Relaxed structures: BiNS2F6

Shear strain was applied to BiNS2F6 between [100] and [010]. The strain is the decrease of the right angle between them, in hundredths of a radian. Indices refer to the conventional cell of the ordered crystal (Cmmm). Only the atoms relaxed in the strained cells.

BiNS2F6 (Cmmm), relaxed in rev-vdW-DF2 (Quantum ESPRESSO):
{"group": "Cmmm", "cell": {"a": 7.456, "b": 7.545, "c": 6.271}, "sites": [["Bi", "2a", 0, 0, 0], ["F", "4g", 0.228, 0.5, 0], ["F", "8n", 0, 0.1834, 0.2404], ["N", "2c", 0, 0.5, 0.5], ["S", "4h", 0.2014, 0.5, 0.5]]}

BiNS2F6 (Cmmm), relaxed in r2SCAN+D3(BJ) (VASP):
{"group": "Cmmm", "cell": {"a": 7.343, "b": 7.362, "c": 6.225}, "sites": [["Bi", "2a", 0, 0, 0], ["F", "4i", 0, 0.2721, 0], ["F", "8o", 0.1862, 0, 0.239], ["N", "2c", 0, 0.5, 0.5], ["S", "4j", 0, 0.299, 0.5]]}

BiNS2F6 (Cmmm), +0.75% shear strain between [100] and [010], relaxed in HSE06+D3 (VASP):
{"group": "P2/m", "cell": {"a": 5.433, "b": 6.223, "c": 5.474, "beta": 90.91}, "sites": [["Bi", "1a", 0, 0, 0], ["F", "2m", 0.2399, 0, 0.7292], ["F", "4o", 0.1906, 0.2353, 0.1663], ["N", "1h", 0.5, 0.5, 0.5], ["S", "2n", 0.3119, 0.5, 0.6903]]}

BiNS2F6 (Cmmm), +1.5% shear strain between [100] and [010], relaxed in HSE06+D3 (VASP):
{"group": "P2/m", "cell": {"a": 5.412, "b": 6.223, "c": 5.494, "beta": 90.91}, "sites": [["Bi", "1a", 0, 0, 0], ["F", "2m", 0.2347, 0, 0.7249], ["F", "4o", 0.1949, 0.2353, 0.1616], ["N", "1h", 0.5, 0.5, 0.5], ["S", "2n", 0.311, 0.5, 0.6894]]}

BiNS2F6 (Cmmm), +2.25% shear strain between [100] and [010], relaxed in HSE06+D3 (VASP):
{"group": "P2/m", "cell": {"a": 5.392, "b": 6.223, "c": 5.515, "beta": 90.91}, "sites": [["Bi", "1a", 0, 0, 0], ["F", "2m", 0.2322, 0, 0.7232], ["F", "4o", 0.1974, 0.2352, 0.1591], ["N", "1h", 0.5, 0.5, 0.5], ["S", "2n", 0.3056, 0.5, 0.6841]]}

BiNS2F6 (Cmmm), +2.25% shear strain between [100] and [010], relaxed in rev-vdW-DF2 (Quantum ESPRESSO):
{"group": "P2/m", "cell": {"a": 5.244, "b": 6.271, "c": 5.364, "beta": 90.68}, "sites": [["Bi", "1a", 0, 0, 0], ["F", "2m", 0.2645, 0, 0.279], ["F", "4o", 0.1923, 0.2405, 0.8255], ["N", "1h", 0.5, 0.5, 0.5], ["S", "2n", 0.29, 0.5, 0.3073]]}

BiNS2F6 (Cmmm), +2.25% shear strain between [100] and [010], relaxed in r2SCAN+D3(BJ) (VASP):
{"group": "P2/m", "cell": {"a": 5.141, "b": 6.225, "c": 5.258, "beta": 90.16}, "sites": [["Bi", "1a", 0, 0, 0], ["F", "2m", 0.2479, 0, 0.7066], ["F", "4o", 0.2054, 0.2388, 0.1663], ["N", "1h", 0.5, 0.5, 0.5], ["S", "2n", 0.2895, 0.5, 0.6914]]}
